Relaxed structures: Pnma SnS(100) on P-3m1 AgScSe2(10-10)

3 cells of SnS(100) on 2 of AgScSe2(10-10), with [010] along [1-210]; the film is strained by −0.7% and −1.9% in the plane and +1.1% along its normal. The learned potential PET-MAD placed the film on the substrate, for up to three pairs of terminations. DFT then relaxed up to 6 Å on each side of the interface, with the rest of the substrate held and the rest of the film rigid, and the same atoms of each slab alone.

The interface (14 Ag, 24 S, 14 Sc, 28 Se and 24 Sn atoms), relaxed in r2SCAN+rVV10:
104
Lattice="3.8851 0 0 0 13.182 0 0 0 60.48" pbc="T T F"
Se 1.943 1.601 7.783
Se 1.943 8.192 7.783
Sc 3.884 2.928 8.966
Ag 3.881 6.527 9.024
Sc 3.884 9.518 8.966
Ag 3.881 13.118 9.024
Se 1.941 4.685 9.878
Se 1.941 11.276 9.878
Se 0 1.694 11.262
Se 0 8.285 11.262
Ag 1.94 6.482 12.202
Ag 1.94 13.073 12.202
Sc 1.942 3.293 12.263
Sc 1.942 9.883 12.263
Se 0 4.833 13.375
Se 0 11.424 13.375
Se 1.942 1.758 14.497
Se 1.942 8.349 14.497
Ag 0 0 15.618
Sc 0 3.296 15.618
Ag 0 6.591 15.618
Sc 0 9.886 15.618
Se 1.942 4.833 16.74
Se 1.942 11.424 16.74
Se 0 1.758 17.861
Se 0 8.349 17.861
Ag 1.942 0 18.983
Sc 1.942 3.296 18.983
Ag 1.942 6.591 18.983
Sc 1.942 9.886 18.983
Se 0 4.833 20.104
Se 0 11.424 20.104
Se 1.942 1.758 21.226
Se 1.942 8.349 21.226
Ag 0 0 22.347
Sc 0 3.296 22.347
Ag 0 6.591 22.347
Sc 0 9.886 22.347
Se 1.942 4.833 23.469
Se 1.942 11.424 23.469
Se 0 1.758 24.59
Se 0 8.349 24.59
Sc 1.944 3.352 25.666
Sc 1.942 9.899 25.665
Ag 1.942 0.155 25.822
Ag 1.945 6.778 26.011
Se 0.003 4.945 26.671
Se 0 11.507 26.66
Se 1.948 1.973 28.096
Se 1.943 8.493 28.168
Ag 0.005 0.176 28.912
Sc 0.007 3.743 28.944
Sc 0.001 10.256 28.927
Se 1.95 5.116 30.003
Ag 0.011 7.117 29.986
Se 1.944 11.685 30.037
Sn 0.017 3.595 32.698
Sn 0.016 7.948 32.701
Sn 0.015 12.318 32.782
S 1.957 0.933 33.097
S 1.958 9.62 33.132
S 1.959 5.313 33.229
S 0.017 7.445 35.229
S 0.016 3.116 35.284
S 0.017 11.855 35.413
Sn 1.959 1.364 35.662
Sn 1.96 5.715 35.754
Sn 1.959 10.117 35.755
Sn 0.019 0.286 38.425
Sn 0.019 4.68 38.425
Sn 0.019 9.074 38.425
S 1.958 2.945 38.778
S 1.958 7.339 38.778
S 1.958 11.733 38.778
S 0.016 0.744 41.03
S 0.016 5.138 41.03
S 0.016 9.532 41.03
Sn 1.959 2.482 41.38
Sn 1.959 6.876 41.38
Sn 1.959 11.27 41.38
Sn 0.012 3.536 44.064
Sn 0.012 7.93 44.064
Sn 0.012 12.324 44.064
S 1.957 0.876 44.427
S 1.957 5.27 44.427
S 1.957 9.664 44.427
S 0.014 3.071 46.664
S 0.014 7.465 46.664
S 0.014 11.859 46.664
Sn 1.956 1.337 47.029
Sn 1.956 5.731 47.029
Sn 1.956 10.125 47.029
Sn 0.011 0.345 49.751
Sn 0.011 4.739 49.751
Sn 0.011 9.133 49.751
S 1.953 2.99 50.104
S 1.953 7.384 50.104
S 1.953 11.778 50.104
S 0.013 0.804 52.309
S 0.013 5.198 52.309
S 0.013 9.592 52.309
Sn 1.955 2.563 52.679
Sn 1.955 6.957 52.679
Sn 1.955 11.351 52.679

The strained slab of Pnma SnS(100) alone (24 S and 24 Sn atoms), relaxed in r2SCAN+rVV10:
48
Lattice="3.8851 0 0 0 13.182 0 0 0 33.6" pbc="T T F"
Sn 0.023 3.535 6.857
Sn 0.023 7.93 6.857
Sn 0.024 12.325 6.857
S 1.967 0.895 7.235
S 1.965 5.288 7.235
S 1.966 9.683 7.236
S 0.023 3.101 9.423
S 0.022 7.496 9.423
S 0.022 11.89 9.422
Sn 1.966 1.348 9.802
Sn 1.965 5.742 9.802
Sn 1.965 10.137 9.803
Sn 0.025 0.343 12.502
Sn 0.025 4.737 12.502
Sn 0.025 9.131 12.502
S 1.964 3.002 12.855
S 1.964 7.396 12.855
S 1.964 11.79 12.855
S 0.023 0.801 15.107
S 0.023 5.195 15.107
S 0.023 9.589 15.107
Sn 1.966 2.538 15.457
Sn 1.966 6.932 15.457
Sn 1.966 11.326 15.457
Sn 0.018 3.593 18.142
Sn 0.018 7.987 18.142
Sn 0.018 12.381 18.142
S 1.964 0.933 18.505
S 1.964 5.327 18.505
S 1.964 9.721 18.505
S 0.02 3.128 20.742
S 0.02 7.522 20.742
S 0.02 11.916 20.742
Sn 1.963 1.393 21.106
Sn 1.963 5.787 21.106
Sn 1.963 10.181 21.106
Sn 0.018 0.402 23.828
Sn 0.018 4.796 23.828
Sn 0.018 9.19 23.828
S 1.959 3.046 24.181
S 1.959 7.441 24.181
S 1.959 11.835 24.181
S 0.019 0.861 26.387
S 0.019 5.255 26.387
S 0.019 9.649 26.387
Sn 1.961 2.619 26.756
Sn 1.961 7.013 26.756
Sn 1.961 11.407 26.756
